Relaxed crystal structures

NaGdCl4 (P-1), relaxed in r2SCAN+rVV10:
{"group": "P-1", "cell": {"a": 6.522, "b": 6.684, "c": 6.934, "alpha": 89.79, "beta": 88.44, "gamma": 80.18}, "sites": [["Na", "2i", 0.2236, 0.1894, 0.0435], ["Gd", "2i", 0.2115, 0.7012, 0.4428], ["Cl", "2i", 0.0583, 0.4973, 0.7503], ["Cl", "2i", 0.0859, -0.0041, 0.7177], ["Cl", "2i", 0.3987, 0.7829, 0.123], ["Cl", "2i", 0.4222, 0.3031, 0.3839]]}

Rb2NaGdCl6 (P21/c), relaxed in r2SCAN:
{"group": "P2_1/n", "cell": {"a": 7.427, "b": 7.628, "c": 10.63, "beta": 90.22}, "sites": [["Gd", "2a", 0, 0, 0], ["Na", "2d", 0, 0, 0.5], ["Rb", "4e", 0.514, 0.9461, 0.2497], ["Cl", "4e", 0.0713, 0.0137, 0.2456], ["Cl", "4e", 0.71, 0.2002, 0.0367], ["Cl", "4e", 0.1984, 0.2877, 0.9637]]}

Cs3K3Gd2Cl12 (P1), relaxed in r2SCAN+rVV10:
{"group": "P1", "cell": {"a": 7.616, "b": 7.949, "c": 11.014, "alpha": 89.57, "beta": 89.89, "gamma": 89.4}, "sites": [["Gd", "1a", 0, 0, 0], ["Gd", "1a", 0.4917, 0.5019, 0.4875], ["K", "1a", -0.0115, 0.0069, 0.4909], ["K", "1a", 0.5023, 0.4915, -0.0079], ["K", "1a", 0.5167, 0.9319, 0.2444], ["Cs", "1a", 0.9838, 0.4442, 0.2428], ["Cs", "1a", 0.4739, 0.0528, 0.74], ["Cs", "1a", 0.0122, 0.5659, 0.7439], ["Cl", "1a", 0.1074, 0.011, 0.2295], ["Cl", "1a", 0.4221, 0.5477, 0.254], ["Cl", "1a", 0.9256, 1.002, 0.7629], ["Cl", "1a", 0.5681, 0.4787, 0.723], ["Cl", "1a", 0.7093, 0.1748, 0.0559], ["Cl", "1a", 0.7743, 0.6927, 0.4558], ["Cl", "1a", 0.2778, 0.805, 0.9541], ["Cl", "1a", 0.2045, 0.3201, 0.5245], ["Cl", "1a", 0.1767, 0.2826, 0.9577], ["Cl", "1a", 0.3043, 0.7801, 0.5309], ["Cl", "1a", 0.8061, 0.7265, 0.0356], ["Cl", "1a", 0.6611, 0.2143, 0.4348]]}

Cs2GdCl5 (Cmcm), relaxed in r2SCAN+rVV10:
{"group": "Cmcm", "cell": {"a": 10.896, "b": 14.393, "c": 7.48}, "sites": [["Gd", "4c", 0, 0.1385, 0.25], ["Cs", "8g", 0.2374, 0.8643, 0.25], ["Cl", "4a", 0, 0, 0], ["Cl", "8f", 0, 0.2629, 0.0001], ["Cl", "8g", 0.2404, 0.1162, 0.25]]}
